Relaxed structures from a DFT study of a free-standing 0.65 nm thick (110) film of ZrN (Fm-3m); 4 atomic layers

They can include metastable forms, forms that only their symmetry keeps from distorting, and reference structures, such as a clean host or a free molecule. Many lattices were held, and may come from another functional.

A film (4 N and 4 Zr atoms), relaxed in PBEsol:
8
Lattice="3.2402 0 0 0 4.5823 0 0 0 19.9" pbc="T T F"
N 1.62 0 7.628
Zr 1.62 2.291 7.684
Zr 0 0 9.099
N 0 2.291 9.084
N 1.62 0 10.816
Zr 1.62 2.291 10.801
Zr 0 0 12.216
N 0 2.291 12.272

A film (4 N and 4 Zr atoms), relaxed in r2SCAN:
8
Lattice="3.2402 0 0 0 4.5823 0 0 0 19.9" pbc="T T F"
N 1.62 0 7.614
Zr 1.62 2.291 7.63
Zr 0 0 9.09
N 0 2.291 9.079
N 1.62 0 10.821
Zr 1.62 2.291 10.81
Zr 0 0 12.27
N 0 2.291 12.286

A film (4 N and 4 Zr atoms, net moment 1.6 μB), relaxed in r2SCAN:
8
Lattice="3.2402 0 0 0 4.5823 0 0 0 19.9" pbc="T T F"
N 1.62 0 7.637
Zr 1.62 2.291 7.568
Zr 0 0 9.076
N 0 2.291 9.094
N 1.62 0 10.806
Zr 1.62 2.291 10.824
Zr 0 0 12.332
N 0 2.291 12.263
